Relaxed structures from a DFT study of an adatom of Ti on free-standing monolayer PdS2 (pentagonal)

They can include metastable forms and reference structures, such as a clean host or a free molecule. Learned potentials proposed many of the starting structures, and made any amorphous part.

A slab (Pd24S48Ti, charge -1, net moment 1 μB), relaxed in r2SCAN+rVV10:
73
Lattice="16.2222 11.0517 0 -16.2222 11.0517 0 0 0 17" pbc="T T F"
S -0.412 1.695 6.773
S -2.727 3.993 7.899
S -6.548 6.742 8.034
S -1.078 6.766 8.044
S -8.137 9.522 8.049
S -2.708 9.545 8.034
S -11.989 12.276 8.135
S -6.536 12.31 8.085
S -1.117 12.316 8.135
S 2.686 3.992 8.189
S 4.267 6.749 8.224
S 2.68 9.509 8.198
S 4.273 12.267 8.228
S 2.684 15.035 8.181
S 8.099 15.002 8.194
S -8.123 15.073 8.178
S -2.709 15.103 8.211
S 4.271 17.799 8.188
S 9.691 6.788 8.281
S -13.57 9.49 8.323
S 8.082 9.505 8.332
S 13.617 9.606 8.323
S 9.671 12.208 8.405
S -1.121 17.893 8.364
Pd -0.498 3.421 8.451
Pd -3.242 6.151 8.592
Ti 15.124 11.793 8.62
Pd -5.979 8.906 8.662
Pd -0.582 8.919 8.74
Pd -8.682 11.672 8.725
Pd -3.272 11.685 8.724
Pd 4.824 3.37 8.814
Pd -8.671 6.133 8.761
Pd 2.11 6.143 8.845
Pd -11.382 8.9 8.811
Pd 2.114 11.667 8.832
Pd -5.975 14.446 8.807
Pd 4.831 14.429 8.845
Pd 10.266 14.419 8.81
Pd -0.572 14.453 8.842
Pd 7.529 6.145 8.89
Pd 4.81 8.895 8.896
Pd 7.486 11.666 8.938
Pd -3.271 17.232 8.95
Pd 2.143 17.177 8.887
Pd 10.217 8.915 9.038
Pd -14.079 11.66 8.957
Pd 12.787 11.651 8.972
Pd -0.496 19.984 9.173
S -5.369 5.535 9.283
S -3.826 8.294 9.288
S -5.422 11.047 9.334
S -3.732 2.837 9.352
S 1.512 2.785 9.437
S -0.077 5.538 9.412
S -9.209 8.299 9.374
S -10.823 11.065 9.398
S -0.047 11.064 9.436
S -9.237 13.803 9.425
S -3.83 13.817 9.436
S 5.377 5.507 9.5
S 1.537 8.294 9.472
S 1.573 13.817 9.478
S 6.971 13.834 9.522
S -5.425 16.58 9.535
S 5.414 16.584 9.459
S 6.944 8.276 9.59
S 5.336 11.051 9.566
S -0.001 16.578 9.56
S -3.81 19.376 9.632
S 1.665 19.286 9.683
S 10.576 11.05 9.877
S -15.932 10.937 10.227

A slab (Pd24S48Ti, charge -1, net moment 1 μB), relaxed in r2SCAN+rVV10:
73
Lattice="16.2222 11.0517 0 -16.2222 11.0517 0 0 0 17" pbc="T T F"
S -0.529 1.922 6.77
S -2.764 4.049 8.106
S 13.812 9.681 8.172
S 2.73 4.03 8.325
S -1.095 6.798 8.338
S -6.556 6.74 8.427
S -8.134 9.51 8.438
S -2.713 9.557 8.437
Ti 15.127 11.614 8.412
S -11.947 12.262 8.364
Pd -0.519 3.476 8.543
S 4.273 6.777 8.504
S -6.528 12.293 8.455
S -8.113 15.062 8.49
S 9.693 6.764 8.605
S -13.562 9.466 8.638
S 2.678 9.534 8.578
S 8.084 9.515 8.635
S -1.117 12.32 8.578
S 8.1 15.006 8.601
S -2.71 15.09 8.627
S 4.268 17.784 8.632
S 9.678 12.209 8.701
S 4.269 12.282 8.661
S 2.683 15.043 8.659
S -1.15 17.879 8.709
Pd -3.249 6.167 8.91
Pd 4.831 3.373 9.042
Pd 2.115 6.143 9.081
Pd -5.978 8.9 9.06
Pd -0.58 8.919 9.111
Pd -14.071 11.677 9.109
Pd -8.682 11.669 9.074
Pd -3.277 11.685 9.146
Pd 12.878 11.675 9.099
Pd 10.287 14.412 9.13
Pd -8.669 6.133 9.181
Pd 7.527 6.138 9.185
Pd -11.381 8.898 9.184
Pd 4.815 8.902 9.236
Pd -5.98 14.434 9.169
Pd 10.225 8.89 9.332
Pd 2.112 11.673 9.27
Pd 7.506 11.664 9.301
Pd 4.839 14.432 9.297
Pd -0.577 14.458 9.282
Pd -3.307 17.225 9.34
Pd 2.128 17.192 9.323
Pd -0.489 20.005 9.374
S 1.507 2.806 9.486
S -3.681 2.819 9.562
S -5.352 5.52 9.64
S -0.077 5.506 9.635
S -3.823 8.288 9.68
S -5.432 11.042 9.732
S -10.839 11.083 9.709
S -9.252 13.809 9.731
S 5.366 5.503 9.764
S -9.213 8.307 9.776
S 1.541 8.267 9.806
S -3.846 13.815 9.849
S 6.957 8.27 9.888
S -0.047 11.05 9.861
S 1.564 13.82 9.942
S 6.994 13.822 9.933
S -5.455 16.567 9.9
S 5.424 16.586 9.909
S 5.36 11.039 9.95
S -0.031 16.608 9.961
S -3.878 19.338 10
S 1.632 19.334 10.044
S 10.696 11.036 10.086
S -16.033 11.056 10.23

A slab (Pd24S48Ti, charge -1, net moment 1 μB), relaxed in r2SCAN+rVV10:
73
Lattice="16.2222 11.0517 0 -16.2222 11.0517 0 0 0 17" pbc="T T F"
S -13.424 9.485 6.771
S -11.932 12.325 6.772
S 2.641 3.989 6.962
S 4.281 6.797 7.009
S -8.075 15.094 7.006
S -1.212 1.223 7.121
S -1.156 6.74 7.062
S -2.75 9.518 7.131
S 2.69 9.555 7.13
S -6.512 12.278 7.093
S -2.763 3.98 7.161
S 9.741 6.81 7.219
S -8.162 9.481 7.229
S -1.127 12.277 7.195
S -6.592 6.73 7.33
S 8.148 9.571 7.301
S 9.703 12.281 7.441
S 4.273 12.354 7.386
S -2.688 15.077 7.366
Pd 4.814 3.405 7.534
S 8.053 15.065 7.467
Pd 2.128 6.141 7.642
Pd -14.013 11.646 7.58
Pd -0.6 3.356 7.682
Pd 7.555 6.167 7.718
Pd -0.593 8.883 7.731
S 13.756 9.529 7.688
Pd -8.685 11.694 7.668
S 2.628 15.115 7.661
Pd -3.281 6.141 7.813
Pd 4.831 8.918 7.78
Pd -3.285 11.663 7.811
Pd -5.979 14.438 7.775
S 4.071 17.822 7.834
Pd -6 8.903 7.857
Pd -11.398 8.952 7.899
Pd 2.122 11.656 7.922
S -1.041 17.78 7.857
Pd 10.292 8.931 7.987
Pd 7.538 11.681 8.029
Pd 12.982 11.689 8.043
Pd 10.237 14.444 8.019
Pd -8.727 6.176 8.097
Pd -0.596 14.355 8.075
Pd -3.259 17.19 8.115
S -10.879 11.18 8.198
S -9.263 13.857 8.21
Pd 4.802 14.463 8.188
S 1.56 2.725 8.264
S 0 5.508 8.311
S 5.379 5.528 8.26
S 1.562 8.265 8.346
S -5.443 11.066 8.43
S -3.8 2.8 8.547
S -3.831 8.306 8.455
S 6.967 8.276 8.454
S -0.046 10.999 8.457
S -3.873 13.792 8.52
S -5.463 16.572 8.516
S -5.393 5.549 8.587
S 5.374 11.027 8.584
S -9.247 8.381 8.656
S 10.832 11.06 8.733
S 6.968 13.813 8.748
Pd 2.014 17.095 8.74
S -3.815 19.354 8.747
Pd -0.469 19.852 8.738
S 1.53 13.712 8.766
S 5.404 16.599 8.915
Ti 2.228 20.252 8.95
S -0.161 16.347 9.108
S -15.561 10.835 9.228
S 1.185 18.74 10.229

A slab (Pd24S48Ti, charge -1, net moment 3 μB), relaxed in r2SCAN+rVV10:
73
Lattice="16.2222 11.0517 0 -16.2222 11.0517 0 0 0 17" pbc="T T F"
S -13.348 9.534 6.693
S -11.839 12.351 6.81
S 2.67 4.015 6.997
S 4.295 6.811 7.113
S -1.17 6.733 7.19
S 2.69 9.559 7.235
S -6.497 12.274 7.244
S -8.062 15.097 7.154
S -2.763 3.962 7.33
S -2.751 9.512 7.287
S -1.178 1.184 7.36
S 9.749 6.797 7.403
S -8.157 9.486 7.361
S 8.147 9.568 7.434
S -1.139 12.268 7.369
S -6.594 6.73 7.457
Pd -13.971 11.69 7.536
S 4.267 12.359 7.493
Pd 4.845 3.422 7.603
S 9.715 12.286 7.581
S -2.704 15.055 7.593
S 8.064 15.064 7.592
Pd 2.141 6.148 7.719
Pd -0.579 3.345 7.823
Pd -8.678 11.697 7.8
S 2.612 15.107 7.772
Pd 7.554 6.172 7.861
Pd -0.588 8.871 7.867
Pd 4.832 8.929 7.891
S 13.696 9.488 7.897
S 4.053 17.848 7.903
Pd -3.284 6.133 7.959
Pd -6.002 8.897 8.001
Pd -11.41 8.986 7.976
Pd -3.293 11.646 7.992
Pd 2.121 11.652 8.044
Pd -5.988 14.426 7.96
Pd 7.539 11.684 8.149
S -1.08 17.729 8.06
Pd -8.736 6.18 8.203
Pd 10.271 8.92 8.164
Pd 10.242 14.446 8.174
S 1.627 2.739 8.305
S -10.883 11.203 8.293
Pd 12.997 11.666 8.255
S -9.264 13.864 8.342
Pd -0.6 14.334 8.278
Pd 4.797 14.471 8.281
Pd -3.289 17.154 8.343
S 0.02 5.501 8.404
S 5.373 5.538 8.376
S 1.577 8.263 8.454
S -3.833 8.291 8.602
S 6.958 8.282 8.586
S -0.038 10.981 8.599
S -5.455 11.055 8.596
S -3.798 2.803 8.735
S -5.405 5.558 8.732
S 5.372 11.038 8.692
S -3.893 13.763 8.729
S -5.501 16.553 8.737
S -9.272 8.38 8.757
Pd 2.008 17.1 8.837
Ti 2.077 20.3 8.808
S 10.82 11.064 8.886
S 1.551 13.706 8.912
S 6.959 13.819 8.86
S 5.378 16.617 8.991
S -3.865 19.325 8.967
Pd -0.538 19.801 8.969
S -15.683 10.929 9.116
S -0.144 16.329 9.292
S 1.277 18.803 10.307

A slab (Pd24S48Ti, charge -1, net moment 1 μB), relaxed in HSE06:
73
Lattice="16.2796 11.0471 0 -16.2796 11.0471 0 0 0 17" pbc="T T F"
S -0.496 1.783 6.775
S -2.734 4.032 7.959
S -6.58 6.75 8.191
S -1.091 6.791 8.182
S -8.154 9.522 8.232
S -2.713 9.553 8.231
S 2.728 4.009 8.273
S -12.011 12.274 8.255
S -6.558 12.305 8.284
S -1.129 12.312 8.35
S 8.126 15.006 8.339
S 4.287 6.759 8.368
S 2.698 9.518 8.373
S 4.278 12.267 8.416
S 2.7 15.031 8.382
S -8.137 15.064 8.356
S -2.714 15.085 8.42
S 4.282 17.791 8.375
Pd -0.505 3.466 8.47
S 9.72 6.777 8.454
S -13.595 9.482 8.461
S 8.117 9.502 8.489
S 13.635 9.536 8.472
S 9.679 12.202 8.511
S -1.135 17.859 8.528
Ti 15.165 11.798 8.601
Pd -3.254 6.162 8.704
Pd -5.998 8.904 8.828
Pd 4.849 3.375 8.928
Pd -8.699 6.136 8.912
Pd 2.126 6.147 8.947
Pd -0.582 8.925 8.901
Pd -8.709 11.672 8.888
Pd -3.285 11.683 8.921
Pd 10.305 14.411 8.885
Pd 7.557 6.143 9.038
Pd -11.416 8.899 8.963
Pd 4.83 8.899 9.045
Pd 12.826 11.617 9.014
Pd -14.118 11.661 9.028
Pd 2.123 11.668 9.011
Pd -5.994 14.44 8.991
Pd -0.572 14.447 9.035
Pd 4.852 14.427 9.013
Pd 7.512 11.666 9.073
Pd -3.287 17.22 9.12
Pd 2.152 17.176 9.056
Pd 10.248 8.915 9.179
Pd -0.505 19.962 9.269
S -3.741 2.828 9.353
S 1.502 2.796 9.435
S -5.375 5.523 9.37
S -3.847 8.288 9.434
S -0.06 5.539 9.486
S -9.246 8.301 9.52
S -5.435 11.042 9.504
S -10.859 11.071 9.516
S 5.399 5.511 9.614
S 1.54 8.286 9.593
S -0.034 11.061 9.606
S -9.281 13.804 9.562
S -3.852 13.815 9.62
S 1.575 13.816 9.648
S 7 13.835 9.646
S 5.447 16.581 9.608
S 6.965 8.277 9.714
S 5.366 11.051 9.709
S -5.443 16.578 9.693
S 0.007 16.578 9.716
S 1.653 19.301 9.793
S -3.83 19.372 9.77
S 10.623 11.06 9.958
S -16.006 10.951 10.225

A slab (Pd24S48Ti, charge -2), relaxed in r2SCAN+rVV10:
73
Lattice="16.2222 11.0517 0 -16.2222 11.0517 0 0 0 17" pbc="T T F"
S 13.138 9.675 6.471
S -1.319 1.233 6.701
S 9.724 6.798 7.009
S 7.96 9.561 7.046
S 9.511 12.387 7.043
S 2.643 3.901 7.135
S -2.76 4.049 7.073
S -11.933 12.22 7.068
S -8.04 15.058 7.09
S -1.127 6.759 7.229
S 4.237 6.75 7.172
S -13.451 9.335 7.198
S -6.471 12.324 7.284
S -6.594 6.818 7.36
S -8.143 9.505 7.413
S 2.637 9.517 7.396
S -2.68 9.594 7.4
Pd 12.734 11.784 7.375
S 7.971 15.114 7.379
Pd -1.076 21.126 7.523
Pd -0.638 3.28 7.641
Pd 10.145 8.984 7.586
S -1.02 12.342 7.622
S 4.199 12.333 7.605
Pd 4.826 3.346 7.713
Pd 7.58 6.145 7.703
S -2.362 15.262 7.7
S -0.871 18.75 7.703
Pd 2.109 6.055 7.836
Pd -5.866 14.525 7.796
Pd 10.168 14.493 7.788
Pd -3.281 6.165 7.852
Pd 4.802 8.876 7.908
Pd -14.011 11.522 7.864
Pd -8.651 11.701 7.874
Pd 7.457 11.69 7.856
Pd -0.566 8.867 8.031
Pd -5.969 8.953 8.005
S 2.617 15.036 8.03
Pd -3.072 17.501 7.963
S 4.127 17.744 8.004
S 12.35 8.579 8.086
Pd -3.21 11.754 8.053
Pd -8.704 6.181 8.16
Pd -11.377 8.871 8.17
S 10.68 11.143 8.238
S -3.884 2.784 8.3
Pd 2.115 11.608 8.295
S -5.259 16.728 8.3
S 1.49 2.615 8.362
S -0.039 5.402 8.419
S 5.427 5.495 8.353
S 6.992 8.276 8.389
S -9.222 13.866 8.363
Pd 4.831 14.425 8.377
S -5.417 5.535 8.526
S -10.826 11.109 8.463
S 1.572 8.176 8.61
S -3.822 8.307 8.605
S -5.389 11.127 8.616
S -3.775 13.962 8.611
S 5.399 10.991 8.678
S 7.031 13.791 8.719
Pd -0.448 14.38 8.655
Ti 1.046 19.675 8.653
S -9.216 8.358 8.827
S -0.043 10.957 8.866
S 5.487 16.559 9.058
Pd 2.151 17.045 9.103
S 0.412 21.813 9.16
S 1.644 13.648 9.266
S 0.077 16.316 9.764
S 1.885 18.897 10.529

A slab (Pd24S48Ti, charge -2, net moment 2 μB), relaxed in r2SCAN+rVV10:
73
Lattice="16.2222 11.0517 0 -16.2222 11.0517 0 0 0 17" pbc="T T F"
S 13.236 9.674 6.59
S -1.275 1.243 6.769
S 9.69 6.793 6.977
S -13.386 9.429 7.041
S 7.994 9.562 7.039
S -11.903 12.25 6.982
S -8.063 15.051 7.018
S 2.653 3.935 7.101
S 4.242 6.755 7.143
S 9.562 12.37 7.076
S -2.743 4.036 7.151
S -6.475 12.294 7.213
S -1.122 6.757 7.264
S -8.125 9.489 7.343
S 2.64 9.523 7.35
S 8.012 15.1 7.345
S -6.563 6.792 7.353
S -2.68 9.566 7.397
Pd 12.788 11.771 7.457
S 4.218 12.318 7.492
S -2.433 15.188 7.545
Pd 10.175 8.966 7.586
S -1.033 12.332 7.571
Pd -0.61 3.292 7.697
Pd 4.833 3.362 7.67
Pd 7.555 6.155 7.661
Pd -5.911 14.501 7.742
S -0.589 18.838 7.715
Pd -0.999 21.182 7.686
Pd 2.119 6.08 7.822
Pd -13.962 11.579 7.821
Pd -8.649 11.685 7.801
Pd 7.481 11.69 7.834
Pd 10.195 14.477 7.829
S 2.627 15.037 7.814
S 4.17 17.75 7.811
Pd -3.27 6.157 7.903
Pd 4.809 8.886 7.863
Pd -3.122 17.381 7.901
Pd -5.961 8.935 7.98
Pd -0.557 8.874 8.031
Pd -3.226 11.73 8.015
Pd -8.69 6.173 8.097
S 12.385 8.513 8.115
Pd -11.361 8.885 8.059
Pd 2.126 11.625 8.205
Pd 4.833 14.425 8.232
S -5.335 16.687 8.244
S 5.41 5.5 8.345
S 10.72 11.109 8.265
S -9.215 13.856 8.3
S 1.545 2.66 8.369
S -3.863 2.778 8.386
S 6.994 8.281 8.359
S -10.821 11.117 8.386
S -0.015 5.421 8.456
Pd -0.46 14.421 8.475
S -5.41 5.528 8.562
S 1.59 8.201 8.598
S -3.82 8.305 8.626
S 5.401 11.002 8.615
S -5.401 11.113 8.564
S -3.796 13.929 8.55
Ti 1.254 19.85 8.629
S -9.213 8.351 8.748
S 7.02 13.798 8.663
S -0.02 10.981 8.82
S 5.469 16.558 8.925
Pd 2.176 17.066 8.867
S 1.652 13.703 9.102
S -15.692 10.876 9.242
S 0.038 16.442 9.441
S 2.074 18.842 10.41

A slab (Pd24S48Ti, charge -2), relaxed in HSE06:
73
Lattice="16.2796 11.0471 0 -16.2796 11.0471 0 0 0 17" pbc="T T F"
S 13.206 9.675 6.435
S -1.342 1.23 6.68
S 9.761 6.782 6.985
S 7.994 9.558 7.018
S 9.529 12.389 7.026
S 2.67 3.889 7.114
S -2.763 4.047 7.062
S 4.254 6.742 7.147
S -11.958 12.198 7.086
S -8.053 15.04 7.087
S -1.137 6.749 7.223
S -13.481 9.315 7.286
Pd 12.771 11.78 7.319
S -6.488 12.314 7.318
S -6.62 6.814 7.403
S 2.659 9.512 7.384
S -2.684 9.587 7.427
S 8.007 15.109 7.406
Pd 10.18 8.978 7.528
S -8.155 9.492 7.471
Pd -1.079 21.121 7.491
Pd -0.64 3.276 7.606
S -1.036 12.327 7.632
S 4.212 12.331 7.633
Pd 4.854 3.337 7.687
Pd 7.613 6.136 7.662
S -2.372 15.252 7.743
S -0.896 18.757 7.704
Pd 2.125 6.047 7.791
Pd -3.286 6.158 7.844
Pd 7.485 11.683 7.832
Pd -5.879 14.518 7.798
Pd 10.204 14.486 7.774
Pd 4.823 8.868 7.873
Pd -14.042 11.511 7.871
Pd -8.668 11.693 7.892
Pd -3.086 17.502 7.938
S 12.384 8.581 8.015
Pd -5.98 8.945 8.034
Pd -0.563 8.858 8.012
Pd -3.218 11.748 8.071
S 2.648 15.026 8.1
S 4.15 17.738 8.091
S -3.905 2.78 8.248
Pd -8.725 6.175 8.196
Pd -11.398 8.864 8.218
S 10.719 11.131 8.163
S 1.497 2.62 8.31
S 5.459 5.492 8.297
S 7.013 8.269 8.326
Pd 2.127 11.598 8.291
S -9.251 13.864 8.334
S -5.272 16.727 8.262
S -0.022 5.396 8.365
Pd 4.857 14.414 8.41
S -5.419 5.525 8.512
S -10.838 11.108 8.466
S 1.578 8.167 8.554
S -3.829 8.298 8.601
S 5.43 10.977 8.643
S -5.394 11.122 8.625
S -3.79 13.962 8.616
S 7.058 13.777 8.706
Pd -0.441 14.356 8.679
Ti 1.018 19.64 8.676
S -0.032 10.945 8.832
S -9.232 8.35 8.862
S 5.526 16.543 9.089
S 0.418 21.792 9.114
Pd 2.157 17.021 9.174
S 1.645 13.625 9.272
S 0.103 16.262 9.824
S 1.79 18.883 10.565

A slab (Pd24S48Ti, charge +2), relaxed in HSE06:
73
Lattice="16.2796 11.0471 0 -16.2796 11.0471 0 0 0 17" pbc="T T F"
S -1.131 1.251 7.055
S -2.675 4.055 7.223
S 9.634 12.309 7.151
S 8.061 15.064 7.227
S -6.6 6.82 7.257
S -1.126 6.763 7.438
S 8.128 9.459 7.389
S -8.166 9.563 7.429
S 4.263 12.254 7.408
S 4.26 6.72 7.534
S 2.69 9.476 7.479
S -2.708 9.551 7.466
S -6.566 12.317 7.548
S 2.674 15.012 7.502
S 4.279 17.788 7.513
S 2.67 3.943 7.601
S 9.755 6.764 7.587
Pd 12.835 11.753 7.639
S -1.135 12.3 7.558
S -8.147 15.037 7.563
S -12.069 12.235 7.651
S -2.712 15.097 7.701
S -13.62 9.482 7.833
Pd 10.221 14.48 7.779
Pd -8.72 6.157 7.948
Pd -3.309 6.165 7.938
S 13.767 9.536 7.877
Pd 7.547 11.652 7.908
S -1.023 17.834 7.862
Pd -0.594 3.344 8.026
Pd -6.011 8.931 8.012
Pd 4.848 14.408 8.028
Pd -0.573 8.905 8.125
Pd 4.85 8.89 8.095
Pd 10.297 8.959 8.084
Pd 2.137 11.635 8.113
Pd 4.829 3.356 8.216
Pd 2.109 6.115 8.173
Pd 7.576 6.146 8.164
Pd -11.416 8.88 8.194
Pd -8.722 11.688 8.155
Pd -3.287 11.685 8.167
Pd -5.996 14.451 8.231
S -3.906 2.828 8.347
Pd -0.563 14.423 8.276
Pd 2.185 17.129 8.282
Pd -3.235 17.245 8.387
S -5.493 5.562 8.483
S 10.762 11.192 8.483
Pd -14.127 11.642 8.538
S 7.021 13.813 8.538
S -3.871 8.288 8.647
S -0.074 5.506 8.731
S -9.238 8.285 8.681
S 7.013 8.314 8.727
S 5.431 11.058 8.651
S 5.46 16.547 8.684
Pd -0.403 19.91 8.733
S 5.421 5.523 8.785
S 1.573 8.286 8.775
S -10.847 11.032 8.836
S -5.445 11.049 8.763
S -0.007 11.046 8.786
S -9.282 13.827 8.825
S 1.608 13.774 8.797
S 1.526 2.804 8.921
S -3.861 13.819 8.882
S -5.418 16.615 8.881
Ti 14.87 11.445 9.049
S 0.075 16.512 9.024
S -3.877 19.428 8.978
S 1.762 19.199 9.159
S -15.829 10.749 9.945

A slab (Pd24S48Ti, charge +1, net moment 1 μB), relaxed in HSE06:
73
Lattice="16.2796 11.0471 0 -16.2796 11.0471 0 0 0 17" pbc="T T F"
S -2.088 20.404 6.925
Ti 12.591 9.687 8.3
S -1.136 17.687 8.287
S -2.744 15.011 8.429
S -1.246 1.269 8.536
S 2.707 3.995 8.519
S -6.587 6.757 8.522
S -1.144 6.758 8.52
S -13.58 9.499 8.451
S -8.167 9.511 8.505
S -2.72 9.509 8.488
S 2.726 9.506 8.549
S -11.991 12.27 8.515
S -6.581 12.276 8.504
S -1.132 12.254 8.456
S 2.72 15.026 8.508
S 4.295 17.783 8.51
S -2.743 4.028 8.573
S 4.303 6.754 8.568
S 4.312 12.267 8.56
S -8.162 15.036 8.559
S 8.143 15.013 8.618
S 9.738 6.75 8.658
S 8.154 9.491 8.701
Pd -0.57 19.884 8.704
S 9.764 12.259 8.762
Pd -0.579 3.392 9.147
Pd -11.443 8.892 9.138
Pd -6.012 8.914 9.133
Pd -0.569 8.908 9.138
Pd -14.159 11.654 9.061
Pd -3.285 11.66 9.099
Pd 2.148 11.662 9.149
Pd -0.581 14.411 9.066
Pd -3.26 17.151 9.116
Pd 2.127 17.181 9.087
Pd 4.847 3.37 9.168
Pd -8.728 6.139 9.176
Pd 2.143 6.144 9.166
Pd 7.572 6.127 9.243
Pd -3.298 6.182 9.171
Pd 4.863 8.901 9.225
Pd -8.726 11.66 9.15
Pd -6.004 14.416 9.155
Pd 4.855 14.423 9.192
Pd 7.586 11.653 9.301
Pd 10.289 14.459 9.294
Pd 10.287 8.866 9.41
Pd 13.053 11.749 9.547
S -0.046 22.005 9.51
S 1.566 2.752 9.741
S -3.839 13.808 9.732
S 1.557 13.818 9.746
S -0.032 16.577 9.658
S 1.49 19.339 9.653
S -0.01 5.539 9.777
S 5.413 5.515 9.825
S -5.46 5.598 9.828
S -9.291 8.297 9.774
S -3.854 8.332 9.778
S 1.575 8.298 9.797
S -10.879 11.044 9.781
S -5.437 11.063 9.752
S -0.014 11.063 9.751
S -9.287 13.804 9.806
S -5.381 16.535 9.837
S 5.399 16.586 9.811
S -3.834 2.933 9.937
S 6.991 8.267 9.917
S 5.41 11.06 9.856
S 6.993 13.815 9.875
S -3.764 19.27 9.992
S 10.865 11.035 10.075

A slab (Pd24S48Ti, charge +1, net moment 1 μB), relaxed in HSE06:
73
Lattice="16.2796 11.0471 0 -16.2796 11.0471 0 0 0 17" pbc="T T F"
S -1.17 1.303 6.961
S -2.683 4.076 7.063
S -6.613 6.824 7.113
S 9.66 12.272 7.113
S 8.053 15.053 7.106
S -1.119 6.779 7.317
S -8.183 9.568 7.315
S -2.716 9.566 7.34
S 4.261 12.251 7.317
S 2.689 9.475 7.384
S 8.141 9.459 7.353
S 2.666 15.013 7.41
S 4.259 17.795 7.445
S 4.253 6.712 7.472
S -6.583 12.328 7.454
S -1.144 12.313 7.465
S -8.159 15.045 7.518
S 2.639 3.931 7.565
S 9.745 6.764 7.566
S -12.106 12.237 7.588
Pd 10.221 14.471 7.643
Pd 12.892 11.751 7.68
S -2.711 15.116 7.663
Pd -8.724 6.152 7.822
Pd -3.308 6.178 7.787
S -13.633 9.466 7.827
Pd 7.552 11.65 7.844
Pd -0.625 3.384 7.904
Pd -6.023 8.935 7.877
Pd 4.844 14.406 7.929
S -1.048 17.856 7.894
Pd -0.585 8.918 8.005
Pd 4.844 8.887 8.02
S 13.794 9.553 7.988
Pd 2.133 11.634 8.014
Pd 2.095 6.117 8.103
Pd 7.562 6.147 8.127
Pd -11.424 8.879 8.129
Pd 10.297 8.952 8.082
Pd -8.737 11.687 8.062
Pd -3.296 11.69 8.062
S -3.909 2.855 8.21
Pd 4.804 3.352 8.167
Pd -0.565 14.422 8.21
Pd -6.007 14.451 8.17
Pd 2.18 17.118 8.229
S -5.485 5.558 8.313
S 7.02 13.817 8.436
Pd -3.253 17.247 8.385
S -3.883 8.294 8.506
S 10.789 11.186 8.483
Pd -14.148 11.619 8.526
S -0.092 5.532 8.642
S -9.237 8.278 8.569
S -5.454 11.044 8.643
S 5.427 11.058 8.565
S 5.465 16.542 8.58
S 5.403 5.519 8.735
S 1.554 8.29 8.67
S 7 8.318 8.677
S -0.014 11.05 8.681
S 1.609 13.767 8.704
S -10.858 11.033 8.754
S -9.302 13.816 8.756
S -3.869 13.812 8.807
Pd -0.378 19.87 8.837
S 1.458 2.786 8.86
S -5.439 16.602 8.861
S 0.075 16.492 8.99
S -3.902 19.413 9.002
Ti 15.014 11.524 9.063
S 1.784 19.168 9.167
S -15.726 10.68 10.039

A slab (Pd24S48Ti), relaxed in HSE06:
73
Lattice="16.2796 11.0471 0 -16.2796 11.0471 0 0 0 17" pbc="T T F"
S -0.581 1.612 6.852
S -2.747 4.037 7.824
S -1.109 6.785 8.049
S 2.737 4.011 8.111
S -6.587 6.748 8.086
S -8.16 9.515 8.134
S -2.713 9.546 8.11
S 4.282 6.753 8.214
S 2.7 9.515 8.22
S -12.02 12.249 8.167
S -6.566 12.291 8.163
S -1.133 12.304 8.219
S 8.136 15.001 8.241
S -8.142 15.052 8.215
Pd -0.485 3.482 8.312
S 9.722 6.769 8.316
S 8.12 9.495 8.331
S 4.278 12.268 8.273
S 2.701 15.028 8.27
S -2.717 15.074 8.29
S 4.284 17.784 8.277
S -13.606 9.482 8.386
S 13.613 9.492 8.427
S 9.683 12.213 8.367
S -1.126 17.849 8.42
Pd -3.266 6.161 8.588
Pd -6.001 8.9 8.722
Pd 4.85 3.367 8.79
Pd -8.701 6.129 8.814
Pd 2.125 6.145 8.795
Pd -0.577 8.917 8.77
Pd -8.715 11.666 8.783
Pd -3.288 11.676 8.798
Pd 10.305 14.413 8.792
Ti -1.169 1.04 8.851
Pd 7.556 6.138 8.889
Pd -11.422 8.892 8.876
Pd 4.833 8.895 8.886
Pd 12.856 11.591 8.91
Pd 2.123 11.661 8.872
Pd 7.517 11.658 8.926
Pd -6 14.429 8.857
Pd -0.574 14.438 8.912
Pd 4.854 14.422 8.896
Pd 10.245 8.906 9.043
Pd -14.125 11.664 8.957
Pd -3.288 17.205 9
Pd 2.152 17.167 8.956
Pd -0.524 19.947 9.182
S -3.719 2.84 9.254
S 1.54 2.826 9.324
S -5.388 5.534 9.28
S -0.07 5.532 9.349
S -3.844 8.283 9.321
S -9.251 8.292 9.422
S -5.44 11.04 9.392
S -10.86 11.062 9.434
S -9.284 13.807 9.437
S 5.398 5.507 9.461
S 1.554 8.288 9.453
S -0.034 11.052 9.471
S -3.858 13.808 9.491
S 1.574 13.805 9.527
S 7.002 13.818 9.53
S 5.445 16.572 9.51
S 6.967 8.273 9.559
S 5.372 11.042 9.554
S -5.447 16.565 9.558
S 0.007 16.565 9.61
S -3.854 19.342 9.684
S 1.644 19.285 9.706
S 10.637 11.061 9.802
S -16.018 10.919 10.148
